Relaxed structures from a DFT study of Th at the coincidence interface of Ir(111) with N-terminated wurtzite AlN(000-1)

They can include metastable forms and reference structures, such as a clean host or a free molecule. Learned potentials proposed many of the starting structures, and made any amorphous part.

A periodic cell (Al36Ir68N36Th), relaxed in r2SCAN with the first 30 atoms held:
141
Lattice="8.1561 4.7089 0 -8.1561 4.7089 0 0 0 23.4527" pbc="T T T"
N -0.908 1.564 20.079
N -3.626 3.134 20.088
N 1.811 3.134 20.088
N -3.626 6.273 20.079
N 1.811 6.273 20.079
N -0.908 7.843 20.088
N -6.345 4.703 20.174
N -0.908 4.703 20.174
N 4.53 4.703 20.174
Al -2.703 1.592 20.73
Al 2.735 1.592 20.73
Al 0.014 3.104 20.73
Al -2.753 4.704 20.73
Al 2.684 4.704 20.73
Al 8.121 4.704 20.73
Al 0.016 6.301 20.73
Al -2.704 7.813 20.73
Al 2.733 7.813 20.73
Ir -2.273 2.333 23.183
Ir 3.165 2.333 23.183
Ir 0.44 2.362 23.183
Ir -6.345 4.703 23.171
Ir -3.609 4.707 23.183
Ir -0.908 4.703 23.171
Ir 1.828 4.707 23.183
Ir 4.53 4.703 23.171
Ir 7.265 4.707 23.183
Ir 0.446 7.042 23.183
Ir -2.278 7.071 23.183
Ir 3.159 7.071 23.183
Ir -0.913 1.565 1.934
Ir 1.816 1.56 1.923
Ir -5.002 3.914 1.92
Ir -2.275 3.934 1.918
Ir 0.434 3.912 1.919
Ir 3.165 3.935 1.923
Ir 5.876 3.917 1.915
Ir -3.634 6.278 1.931
Ir -0.903 6.272 1.917
Ir 1.808 6.276 1.93
Ir 4.539 6.272 1.92
Ir 0.446 8.643 1.916
Ir 0.454 0.796 4.134
Ir -3.633 3.138 4.112
Ir -0.929 3.141 4.135
Ir 1.806 3.138 4.109
Ir 4.506 3.146 4.136
Ir -4.987 5.478 4.143
Ir -2.273 5.508 4.119
Ir 0.445 5.481 4.122
Ir 3.172 5.499 4.139
Ir 5.885 5.481 4.135
Ir -0.915 7.857 4.114
Ir 1.793 7.852 4.127
Ir 3.157 2.366 6.349
Ir -6.361 4.688 6.32
Ir -3.639 4.708 6.346
Ir -0.951 4.728 6.287
Ir 1.815 4.722 6.312
Ir 4.535 4.722 6.337
Ir 7.239 4.711 6.348
Ir -2.282 7.066 6.322
Ir 0.449 7.058 6.323
Ir 3.169 7.066 6.34
Ir -2.276 2.366 6.358
Ir 0.43 2.354 6.355
Ir 0.403 4.008 8.434
Ir 1.804 1.549 8.501
Ir 3.159 3.922 8.548
Ir -0.965 6.294 8.54
Ir 0.446 8.596 8.536
Ir -0.943 1.583 8.623
Ir -2.276 3.915 8.566
Ir 5.906 3.938 8.551
Ir -4.973 3.954 8.581
Ir -3.643 6.292 8.589
Ir 1.809 6.29 8.606
Ir 4.505 6.302 8.595
Ir 4.778 3.142 10.71
Ir 3.05 5.321 10.732
Ir -2.331 5.361 10.685
Ir -5.06 5.621 10.703
Ir 5.764 5.604 10.713
Ir 0.27 5.84 10.727
Ir 2.103 7.844 10.723
Ir 0.194 0.373 10.763
Th 1.054 3.06 10.913
N -2.645 4.711 12.672
N 5.504 6.235 12.696
N -2.751 7.82 12.732
N 2.712 7.829 12.742
N 2.72 4.685 12.777
N 0.031 6.245 12.762
N -5.429 6.265 12.762
N 0.008 9.406 12.789
N 0.101 3.108 13.007
Al -3.589 3.122 13.153
Al -0.913 7.822 13.214
Al -0.879 1.552 13.345
Al -6.336 4.689 13.284
Al -0.865 4.684 13.309
Al 4.551 4.697 13.272
Al -3.603 6.239 13.279
Al 1.826 6.264 13.313
Al 1.932 3.119 13.55
N -3.601 3.124 15.104
N -0.9 7.827 15.143
N -0.9 1.539 15.234
N -6.328 4.697 15.187
N -0.897 4.706 15.205
N 4.547 4.699 15.175
N -3.609 6.252 15.183
N 1.829 6.262 15.208
N 1.878 3.123 15.351
Al -5.411 3.132 15.736
Al -2.7 4.683 15.747
Al -2.704 7.835 15.743
Al 0 3.129 15.76
Al 2.767 4.727 15.817
Al -5.4 6.222 15.815
Al 0.003 6.269 15.758
Al 5.443 6.267 15.751
Al 0.013 9.386 15.756
N -5.424 3.137 17.634
N -2.706 4.69 17.642
N 0.002 6.266 17.649
N 5.434 6.266 17.644
N -2.714 7.844 17.64
N 0.017 9.397 17.649
N 0.002 3.137 17.656
N 2.746 4.71 17.685
N -5.425 6.245 17.683
Al -0.9 1.558 18.198
Al -3.618 3.129 18.215
Al 1.821 3.128 18.208
Al -6.337 4.688 18.249
Al -0.9 4.697 18.239
Al -3.609 6.264 18.211
Al 1.819 6.278 18.208
Al -0.901 7.837 18.213
Al 4.547 4.701 18.252

A periodic cell (Al36Ir69N36Th), relaxed in r2SCAN with the first 30 atoms held:
142
Lattice="8.1561 4.7089 0 -8.1561 4.7089 0 0 0 23.4527" pbc="T T T"
N -0.908 1.564 20.079
N -3.626 3.134 20.088
N 1.811 3.134 20.088
N -3.626 6.273 20.079
N 1.811 6.273 20.079
N -0.908 7.843 20.088
N -6.345 4.703 20.174
N -0.908 4.703 20.174
N 4.53 4.703 20.174
Al -2.703 1.592 20.73
Al 2.735 1.592 20.73
Al 0.014 3.104 20.73
Al -2.753 4.704 20.73
Al 2.684 4.704 20.73
Al 8.121 4.704 20.73
Al 0.016 6.301 20.73
Al -2.704 7.813 20.73
Al 2.733 7.813 20.73
Ir -2.273 2.333 23.183
Ir 3.165 2.333 23.183
Ir 0.44 2.362 23.183
Ir -6.345 4.703 23.171
Ir -3.609 4.707 23.183
Ir -0.908 4.703 23.171
Ir 1.828 4.707 23.183
Ir 4.53 4.703 23.171
Ir 7.265 4.707 23.183
Ir 0.446 7.042 23.183
Ir -2.278 7.071 23.183
Ir 3.159 7.071 23.183
Ir -0.909 1.563 1.931
Ir 1.821 1.558 1.92
Ir -4.998 3.91 1.914
Ir -2.271 3.932 1.915
Ir 0.44 3.911 1.919
Ir 3.168 3.931 1.92
Ir 5.878 3.912 1.914
Ir -3.627 6.273 1.931
Ir -0.899 6.267 1.914
Ir 1.809 6.273 1.932
Ir 4.541 6.267 1.914
Ir 0.45 8.639 1.915
Ir 0.463 0.788 4.13
Ir -3.626 3.134 4.105
Ir -0.912 3.14 4.128
Ir 1.811 3.134 4.113
Ir 4.517 3.14 4.13
Ir -4.988 5.482 4.128
Ir -2.261 5.5 4.125
Ir 0.454 5.475 4.13
Ir 3.177 5.489 4.128
Ir 5.895 5.477 4.125
Ir -0.908 7.842 4.106
Ir 1.798 7.844 4.125
Ir 0.455 2.342 6.348
Ir -2.263 2.36 6.32
Ir 3.176 2.355 6.35
Ir -6.342 4.677 6.306
Ir -3.637 4.701 6.319
Ir -0.932 4.714 6.306
Ir 1.804 4.706 6.349
Ir 4.551 4.719 6.305
Ir 7.248 4.709 6.334
Ir -2.269 7.055 6.334
Ir 0.457 7.057 6.335
Ir 3.18 7.05 6.32
Ir 1.798 1.529 8.521
Ir -4.958 3.917 8.549
Ir -2.282 3.896 8.549
Ir 0.43 3.949 8.52
Ir 3.208 3.925 8.521
Ir 5.913 3.928 8.548
Ir -0.927 6.289 8.55
Ir 4.52 6.298 8.549
Ir 0.447 8.604 8.549
Ir -0.914 1.541 8.583
Ir -3.602 6.278 8.584
Ir 1.798 6.292 8.583
Ir 0.267 0.51 10.731
Ir -0.955 3.135 10.69
Ir 4.859 3.108 10.729
Ir -2.355 5.305 10.698
Ir -4.963 5.447 10.692
Ir 3.198 5.529 10.691
Ir 5.776 5.66 10.699
Ir 0.312 5.787 10.731
Ir 2.014 7.857 10.697
Th 1.812 3.136 10.93
N 0.007 0.027 12.749
N 5.407 3.124 12.748
N -2.696 4.74 12.741
N 5.457 6.237 12.741
N 0.024 6.253 12.749
N 2.677 7.845 12.74
N 2.716 1.58 12.819
N 0.014 3.13 12.819
N 2.707 4.695 12.82
Al -3.625 3.135 13.176
Al -0.906 7.844 13.195
Al -0.908 1.565 13.316
Al -6.352 4.708 13.293
Al -0.899 4.71 13.293
Al 4.532 4.695 13.293
Al -3.623 6.272 13.315
Al 1.814 6.276 13.316
Al 1.813 3.135 13.579
N -3.625 3.134 15.121
N -0.907 7.843 15.133
N -0.908 1.564 15.213
N -6.347 4.705 15.195
N -0.904 4.706 15.194
N 4.531 4.701 15.194
N -3.624 6.273 15.213
N 1.812 6.275 15.213
N 1.812 3.134 15.361
Al -5.431 3.142 15.747
Al -2.716 4.694 15.746
Al 5.427 6.276 15.746
Al -0.043 3.141 15.813
Al 2.745 4.738 15.813
Al -5.422 6.234 15.813
Al -0.01 6.28 15.754
Al -2.709 7.848 15.754
Al -0.001 9.402 15.754
N -5.435 3.143 17.641
N 5.438 3.143 17.647
N -2.713 4.696 17.641
N -0.009 6.271 17.647
N 5.427 6.271 17.641
N 0.006 9.407 17.647
N -0.016 3.143 17.682
N 2.733 4.712 17.682
N -5.438 6.256 17.682
Al -0.914 1.559 18.209
Al -3.626 3.134 18.215
Al 1.811 3.134 18.215
Al -3.618 6.271 18.209
Al 1.81 6.282 18.209
Al -0.907 7.843 18.216
Al -6.347 4.695 18.251
Al -0.913 4.71 18.251
Al 4.538 4.706 18.251

A periodic cell (Al36Ir69N36Th), relaxed in r2SCAN with the first 30 atoms held:
142
Lattice="8.1561 4.7089 0 -8.1561 4.7089 0 0 0 23.4527" pbc="T T T"
N -0.908 1.564 20.079
N -3.626 3.134 20.088
N 1.811 3.134 20.088
N -3.626 6.273 20.079
N 1.811 6.273 20.079
N -0.908 7.843 20.088
N -6.345 4.703 20.174
N -0.908 4.703 20.174
N 4.53 4.703 20.174
Al -2.703 1.592 20.73
Al 2.735 1.592 20.73
Al 0.014 3.104 20.73
Al -2.753 4.704 20.73
Al 2.684 4.704 20.73
Al 8.121 4.704 20.73
Al 0.016 6.301 20.73
Al -2.704 7.813 20.73
Al 2.733 7.813 20.73
Ir -2.273 2.333 23.183
Ir 3.165 2.333 23.183
Ir 0.44 2.362 23.183
Ir -6.345 4.703 23.171
Ir -3.609 4.707 23.183
Ir -0.908 4.703 23.171
Ir 1.828 4.707 23.183
Ir 4.53 4.703 23.171
Ir 7.265 4.707 23.183
Ir 0.446 7.042 23.183
Ir -2.278 7.071 23.183
Ir 3.159 7.071 23.183
Ir -0.895 1.587 1.93
Ir 1.836 1.583 1.918
Ir -4.981 3.934 1.914
Ir 0.453 3.935 1.921
Ir 5.896 3.935 1.919
Ir -2.253 3.954 1.914
Ir 3.187 3.957 1.912
Ir -3.608 6.301 1.927
Ir -0.88 6.289 1.914
Ir 1.829 6.294 1.923
Ir 4.556 6.288 1.917
Ir 0.466 8.665 1.913
Ir 0.484 0.837 4.126
Ir -3.592 3.174 4.105
Ir -0.888 3.186 4.132
Ir 1.839 3.178 4.099
Ir 4.547 3.183 4.121
Ir -4.958 5.524 4.114
Ir -2.223 5.543 4.13
Ir 0.492 5.53 4.123
Ir 3.212 5.537 4.135
Ir 5.921 5.526 4.139
Ir -0.875 7.892 4.097
Ir 1.838 7.897 4.114
Ir -2.253 2.431 6.312
Ir 0.5 2.411 6.34
Ir 3.238 2.431 6.298
Ir -6.302 4.765 6.313
Ir -3.597 4.782 6.304
Ir -0.863 4.779 6.334
Ir 1.849 4.766 6.335
Ir 7.294 4.773 6.35
Ir -2.211 7.141 6.322
Ir 0.495 7.104 6.282
Ir 3.205 7.122 6.334
Ir 4.577 4.774 6.36
Ir -0.859 1.663 8.523
Ir 1.889 1.663 8.489
Ir -4.939 4.037 8.544
Ir -2.158 4.004 8.481
Ir 3.223 3.975 8.55
Ir -3.568 6.404 8.525
Ir -0.856 6.405 8.544
Ir 0.537 8.667 8.505
Ir 0.538 3.996 8.574
Ir 5.994 4.042 8.601
Ir 1.851 6.319 8.587
Ir 4.534 6.375 8.581
Ir -2.195 5.61 10.635
Ir 4.79 3.209 10.716
Ir -0.801 3.304 10.665
Ir -3.46 3.428 10.661
Ir 2.99 5.215 10.749
Ir -4.931 5.678 10.65
Ir 0.378 5.784 10.717
Ir 2.141 7.81 10.745
Ir 5.69 5.734 10.8
Th 0.416 0.762 10.973
N -0.104 2.933 12.69
N -2.807 4.571 12.704
N -5.573 6.094 12.692
N 2.657 4.627 12.758
N -0.059 6.126 12.772
N -2.838 7.723 12.77
N 2.598 7.725 12.835
N 5.388 6.116 12.855
N -0.076 9.3 13.028
Al 1.748 3.042 13.208
Al -3.72 2.981 13.299
Al -0.97 4.553 13.252
Al 4.449 4.579 13.317
Al -3.742 6.148 13.261
Al 1.727 6.156 13.333
Al -1.001 7.7 13.291
Al -1.029 1.45 13.482
Al -6.393 4.54 13.462
N 1.752 3.042 15.134
N -3.686 3.04 15.193
N -0.968 4.6 15.157
N 4.469 4.61 15.214
N -3.694 6.174 15.168
N 1.751 6.183 15.228
N -0.986 7.718 15.208
N -0.972 1.497 15.315
N -6.379 4.618 15.295
Al -0.044 3.072 15.783
Al -2.77 4.617 15.751
Al 2.664 4.612 15.763
Al -5.489 6.204 15.781
Al -0.069 6.17 15.768
Al 5.358 6.183 15.804
Al -2.785 7.749 15.766
Al 2.671 7.748 15.805
Al -0.063 9.303 15.767
N -2.742 4.655 17.642
N -0.026 3.103 17.662
N 2.691 4.648 17.651
N -5.473 6.23 17.661
N -0.041 6.21 17.657
N 5.389 6.218 17.678
N -2.76 7.797 17.654
N 2.689 7.796 17.677
N -0.029 9.353 17.66
Al -0.934 1.517 18.202
Al -3.653 3.092 18.225
Al 1.785 3.094 18.227
Al -6.376 4.66 18.243
Al -3.653 6.228 18.213
Al 1.78 6.222 18.211
Al -0.94 7.793 18.215
Al -0.937 4.66 18.254
Al 4.496 4.653 18.252

A periodic cell (Al36Ir68N36Th), relaxed in r2SCAN with the first 30 atoms held:
141
Lattice="8.1561 4.7089 0 -8.1561 4.7089 0 0 0 23.4527" pbc="T T T"
N -0.908 1.564 20.079
N -3.626 3.134 20.088
N 1.811 3.134 20.088
N -3.626 6.273 20.079
N 1.811 6.273 20.079
N -0.908 7.843 20.088
N -6.345 4.703 20.174
N -0.908 4.703 20.174
N 4.53 4.703 20.174
Al -2.703 1.592 20.73
Al 2.735 1.592 20.73
Al 0.014 3.104 20.73
Al -2.753 4.704 20.73
Al 2.684 4.704 20.73
Al 8.121 4.704 20.73
Al 0.016 6.301 20.73
Al -2.704 7.813 20.73
Al 2.733 7.813 20.73
Ir -2.273 2.333 23.183
Ir 3.165 2.333 23.183
Ir 0.44 2.362 23.183
Ir -6.345 4.703 23.171
Ir -3.609 4.707 23.183
Ir -0.908 4.703 23.171
Ir 1.828 4.707 23.183
Ir 4.53 4.703 23.171
Ir 7.265 4.707 23.183
Ir 0.446 7.042 23.183
Ir -2.278 7.071 23.183
Ir 3.159 7.071 23.183
Ir -0.925 1.561 1.945
Ir 1.813 1.557 1.923
Ir -5.006 3.917 1.939
Ir -2.281 3.932 1.918
Ir 0.43 3.909 1.924
Ir 3.157 3.928 1.93
Ir 5.865 3.908 1.917
Ir -3.637 6.271 1.937
Ir -0.905 6.262 1.937
Ir 1.796 6.272 1.93
Ir 4.529 6.267 1.919
Ir 0.44 8.639 1.92
Ir 0.446 0.783 4.146
Ir -3.642 3.129 4.122
Ir -0.93 3.144 4.142
Ir 1.793 3.13 4.125
Ir 4.496 3.141 4.146
Ir -2.283 5.497 4.145
Ir 3.155 5.492 4.13
Ir 5.871 5.474 4.126
Ir -0.931 7.848 4.115
Ir 1.77 7.832 4.143
Ir -5.004 5.48 4.152
Ir 0.437 5.47 4.153
Ir -2.286 2.35 6.325
Ir -6.361 4.672 6.331
Ir -0.945 4.711 6.344
Ir 7.209 4.706 6.326
Ir 3.149 7.025 6.327
Ir 0.44 2.354 6.355
Ir 3.146 2.361 6.378
Ir -3.663 4.691 6.362
Ir 1.8 4.701 6.383
Ir 4.474 4.696 6.36
Ir 0.414 7.043 6.368
Ir -2.311 7.058 6.361
Ir 1.716 1.512 8.505
Ir -4.997 3.915 8.547
Ir 0.419 3.949 8.545
Ir 5.828 3.996 8.496
Ir 4.476 6.276 8.544
Ir -0.922 1.558 8.596
Ir -2.3 3.836 8.581
Ir -3.617 6.266 8.573
Ir -0.981 6.311 8.619
Ir 1.772 6.28 8.582
Ir 0.401 8.606 8.563
Th 2.852 3.397 10.205
Ir 0.261 0.553 10.733
Ir -0.644 3.117 10.731
Ir -5.017 5.434 10.707
Ir 0.332 5.693 10.724
Ir 5.769 5.702 10.704
Ir -2.426 7.654 10.745
Ir 1.876 7.94 10.691
Ir -2.397 5.141 10.78
Ir 3.203 5.815 10.782
N -5.469 3.16 12.732
N 2.804 4.721 12.709
N 0.076 6.226 12.749
N 5.489 6.248 12.739
N -5.349 6.306 12.683
N 0.066 0.052 12.765
N 0.015 3.133 12.754
N -2.675 4.708 12.777
N -2.622 7.836 12.783
Al -3.615 3.125 13.197
Al -0.795 7.845 13.238
Al -0.876 1.574 13.308
Al 1.835 3.144 13.272
Al -0.865 4.699 13.29
Al 4.604 4.688 13.283
Al -6.292 4.755 13.283
Al -3.567 6.287 13.291
Al 1.862 6.268 13.3
N -3.601 3.13 15.127
N -0.877 1.57 15.2
N 1.848 3.14 15.156
N -6.301 4.727 15.177
N -0.873 4.705 15.185
N 4.574 4.695 15.174
N -3.587 6.281 15.186
N 1.855 6.271 15.192
N -0.843 7.846 15.156
Al -2.698 1.566 15.742
Al -5.405 3.147 15.738
Al -8.112 4.709 15.75
Al -2.688 4.696 15.736
Al -2.664 7.846 15.743
Al 0.027 3.143 15.756
Al 2.766 4.705 15.75
Al -5.399 6.28 15.757
Al 0.035 6.27 15.752
N -5.421 3.146 17.636
N 0.019 3.144 17.645
N -8.127 4.704 17.644
N -2.696 4.699 17.634
N 2.748 4.7 17.642
N -5.422 6.274 17.645
N 0.015 6.268 17.645
N 5.446 6.271 17.638
N -2.694 7.851 17.638
Al -0.891 1.566 18.199
Al -3.611 3.135 18.21
Al 1.83 3.137 18.213
Al -6.325 4.707 18.238
Al -0.892 4.705 18.237
Al 4.551 4.703 18.237
Al -3.604 6.275 18.199
Al 1.831 6.275 18.199
Al -0.885 7.844 18.21

A periodic cell (Al36Ir68N36Th), relaxed in r2SCAN with the first 30 atoms held:
141
Lattice="8.1561 4.7089 0 -8.1561 4.7089 0 0 0 23.4527" pbc="T T T"
N -0.908 1.564 20.079
N -3.626 3.134 20.088
N 1.811 3.134 20.088
N -3.626 6.273 20.079
N 1.811 6.273 20.079
N -0.908 7.843 20.088
N -6.345 4.703 20.174
N -0.908 4.703 20.174
N 4.53 4.703 20.174
Al -2.703 1.592 20.73
Al 2.735 1.592 20.73
Al 0.014 3.104 20.73
Al -2.753 4.704 20.73
Al 2.684 4.704 20.73
Al 8.121 4.704 20.73
Al 0.016 6.301 20.73
Al -2.704 7.813 20.73
Al 2.733 7.813 20.73
Ir -2.273 2.333 23.183
Ir 3.165 2.333 23.183
Ir 0.44 2.362 23.183
Ir -6.345 4.703 23.171
Ir -3.609 4.707 23.183
Ir -0.908 4.703 23.171
Ir 1.828 4.707 23.183
Ir 4.53 4.703 23.171
Ir 7.265 4.707 23.183
Ir 0.446 7.042 23.183
Ir -2.278 7.071 23.183
Ir 3.159 7.071 23.183
Ir -0.908 1.564 1.93
Ir 1.823 1.557 1.92
Ir -4.995 3.913 1.919
Ir -2.269 3.933 1.919
Ir 0.441 3.911 1.923
Ir 3.17 3.929 1.92
Ir 5.876 3.91 1.92
Ir -3.627 6.273 1.942
Ir -0.899 6.267 1.92
Ir 1.81 6.273 1.934
Ir 4.539 6.267 1.924
Ir 0.45 8.639 1.923
Ir 0.466 0.793 4.141
Ir -3.625 3.115 4.095
Ir -0.925 3.141 4.141
Ir 1.794 3.141 4.094
Ir 4.516 3.137 4.147
Ir -4.979 5.475 4.146
Ir -2.257 5.501 4.147
Ir 0.448 5.477 4.137
Ir 3.184 5.49 4.139
Ir 5.896 5.471 4.14
Ir -0.891 7.853 4.095
Ir 1.804 7.855 4.139
Ir -2.266 2.345 6.342
Ir 0.449 2.354 6.344
Ir 3.148 2.361 6.337
Ir -3.62 4.678 6.336
Ir 1.803 4.706 6.327
Ir 7.255 4.706 6.343
Ir 3.176 7.049 6.33
Ir -2.244 7.076 6.338
Ir 0.46 7.067 6.328
Ir -6.337 4.713 6.367
Ir -0.917 4.705 6.367
Ir 4.536 4.694 6.367
Ir -5.023 3.864 8.546
Ir 3.142 3.983 8.544
Ir -0.835 6.27 8.546
Ir -0.904 1.565 8.609
Ir 1.718 1.563 8.591
Ir -2.214 3.836 8.591
Ir 0.491 3.934 8.565
Ir 5.937 4.007 8.592
Ir 1.813 6.276 8.609
Ir 4.503 6.3 8.566
Ir 0.447 8.591 8.565
Th -3.623 6.275 8.841
Ir 0.214 0.478 10.749
Ir -0.523 3.079 10.747
Ir 3.031 5.292 10.743
Ir 0.351 5.708 10.745
Ir 5.75 5.847 10.748
Ir 2.053 7.823 10.744
Ir 4.806 3.391 10.88
Ir -2.187 5.118 10.88
Ir -5.34 5.603 10.879
N -0.003 0.014 12.772
N -0.015 3.123 12.771
N 5.421 3.132 12.806
N -2.713 4.718 12.807
N 2.739 4.743 12.764
N 0.023 6.235 12.764
N -5.428 6.261 12.807
N 5.454 6.266 12.771
N 2.673 7.842 12.764
Al -3.642 3.13 13.226
Al 1.816 3.15 13.226
Al -0.895 7.832 13.225
Al -0.907 1.565 13.326
Al -6.366 4.699 13.324
Al -0.891 4.687 13.324
Al 4.537 4.726 13.324
Al -3.625 6.274 13.323
Al 1.812 6.274 13.323
N -0.907 1.564 15.214
N -3.633 3.132 15.152
N 1.814 3.141 15.152
N -6.349 4.702 15.206
N -0.904 4.7 15.206
N 4.531 4.708 15.206
N -3.626 6.273 15.213
N 1.812 6.273 15.212
N -0.902 7.837 15.152
Al 2.711 1.569 15.754
Al -5.436 3.138 15.761
Al 0.008 3.137 15.761
Al -2.719 4.695 15.754
Al 2.72 4.699 15.761
Al -0.006 6.273 15.761
Al 5.429 6.28 15.761
Al -2.712 7.847 15.753
Al -0.003 9.403 15.761
N 5.438 3.143 17.647
N -2.713 4.698 17.647
N -5.447 6.27 17.647
N -5.438 3.142 17.651
N 0.001 3.141 17.651
N 2.725 4.699 17.651
N -0.009 6.269 17.651
N 5.429 6.271 17.651
N 0.004 9.407 17.651
Al -0.907 1.564 18.202
Al -3.627 3.135 18.215
Al 1.812 3.134 18.215
Al -6.345 4.704 18.239
Al -0.908 4.703 18.239
Al 4.531 4.703 18.239
Al -3.626 6.273 18.198
Al 1.811 6.273 18.203
Al -0.908 7.842 18.215

A slab (Al36Ir69N36Th, net moment 1.8 μB), relaxed in r2SCAN with the first 30 atoms held:
142
Lattice="8.1561 4.7089 0 -8.1561 4.7089 0 0 0 34.36" pbc="T T F"
N -0.908 1.564 13.789
N -3.626 3.134 13.798
N 1.811 3.134 13.798
N -3.626 6.273 13.789
N 1.811 6.273 13.789
N -0.908 7.843 13.798
N -6.345 4.703 13.885
N -0.908 4.703 13.885
N 4.53 4.703 13.885
Al -2.703 1.592 14.441
Al 2.735 1.592 14.441
Al 0.014 3.104 14.441
Al -2.753 4.704 14.441
Al 2.684 4.704 14.441
Al 8.121 4.704 14.441
Al 0.016 6.301 14.441
Al -2.704 7.813 14.441
Al 2.733 7.813 14.441
Ir -2.273 2.333 16.893
Ir 3.165 2.333 16.893
Ir 0.44 2.362 16.893
Ir -6.345 4.703 16.882
Ir -3.609 4.707 16.893
Ir -0.908 4.703 16.882
Ir 1.828 4.707 16.893
Ir 4.53 4.703 16.882
Ir 7.265 4.707 16.893
Ir 0.446 7.042 16.893
Ir -2.278 7.071 16.893
Ir 3.159 7.071 16.893
Th 0.898 1.557 4.944
N 0.06 0.101 6.345
N 2.602 1.567 6.345
N 0.059 3.035 6.348
N -2.707 1.566 6.502
N -5.441 3.142 6.502
N 5.433 3.143 6.52
N 2.717 4.702 6.526
N 0.01 6.276 6.518
N -2.726 4.694 6.59
Al -3.667 3.06 6.929
Al -0.852 4.71 6.907
Al 4.524 4.729 6.887
Al -3.649 6.322 6.913
Al 1.836 6.28 6.891
Al -0.914 7.829 6.889
Al -1.031 1.562 7.107
Al 1.874 3.241 7.104
Al -6.283 4.593 7.1
N -0.903 4.673 8.844
N -3.621 3.141 8.906
N -6.353 4.717 8.946
N 4.532 4.704 8.897
N -3.654 6.262 8.855
N 1.812 6.275 8.91
N -0.89 7.872 8.855
N -0.891 1.564 8.957
N 1.803 3.12 8.955
Al 5.437 3.145 9.377
Al -2.719 4.697 9.417
Al 2.735 4.726 9.425
Al 0.002 6.276 9.377
Al 5.414 6.267 9.431
Al 2.723 7.828 9.432
Al -0.007 3.142 9.487
Al -5.436 6.267 9.487
Al -0.001 9.402 9.485
N -2.708 4.709 11.342
N -0.014 6.265 11.328
N -2.72 7.842 11.327
N -5.441 3.142 11.359
N -0.008 3.147 11.379
N 2.726 4.703 11.357
N -5.438 6.266 11.379
N 5.431 6.267 11.358
N 0.006 9.408 11.38
Al -0.915 1.564 11.899
Al -3.625 3.136 11.891
Al 1.816 3.142 11.904
Al -6.341 4.697 11.934
Al -0.91 4.715 11.925
Al 4.532 4.698 11.907
Al -3.616 6.276 11.893
Al 1.806 6.272 11.877
Al -0.913 7.832 11.892
Ir -0.91 1.563 19.11
Ir 1.82 1.558 19.093
Ir -4.997 3.912 19.091
Ir -2.269 3.93 19.093
Ir 0.44 3.912 19.091
Ir 3.168 3.93 19.093
Ir 5.877 3.912 19.091
Ir -3.628 6.272 19.11
Ir -0.898 6.267 19.093
Ir 1.809 6.272 19.11
Ir 4.539 6.267 19.093
Ir 0.45 8.639 19.093
Ir 0.455 0.785 21.32
Ir -3.627 3.134 21.294
Ir -0.915 3.139 21.311
Ir 1.81 3.134 21.294
Ir 4.522 3.139 21.311
Ir -4.988 5.48 21.31
Ir -2.264 5.494 21.32
Ir 0.45 5.479 21.31
Ir 3.174 5.494 21.32
Ir 5.887 5.479 21.31
Ir -0.909 7.843 21.294
Ir 1.803 7.848 21.311
Ir -2.268 2.353 23.531
Ir 0.455 2.353 23.541
Ir 3.169 2.353 23.531
Ir -6.343 4.703 23.516
Ir -3.63 4.701 23.541
Ir -0.906 4.703 23.516
Ir 1.808 4.702 23.541
Ir 4.532 4.703 23.516
Ir 7.245 4.701 23.541
Ir -2.264 7.062 23.541
Ir 0.451 7.062 23.531
Ir 3.174 7.062 23.541
Ir -0.896 1.562 25.747
Ir -2.29 3.899 25.748
Ir 3.147 3.899 25.748
Ir -3.615 6.271 25.747
Ir 1.823 6.271 25.747
Ir 0.429 8.608 25.748
Ir 1.819 1.592 25.752
Ir -4.964 3.908 25.774
Ir 0.474 3.908 25.774
Ir 5.911 3.908 25.774
Ir -0.9 6.301 25.752
Ir 4.538 6.301 25.752
Ir 0.526 0.725 27.828
Ir -2.193 5.434 27.828
Ir 3.244 5.434 27.828
Ir -1 3.127 27.857
Ir 4.437 3.127 27.857
Ir -5.005 5.584 27.863
Ir 0.432 5.584 27.863
Ir 5.869 5.584 27.863
Ir 1.718 7.836 27.857
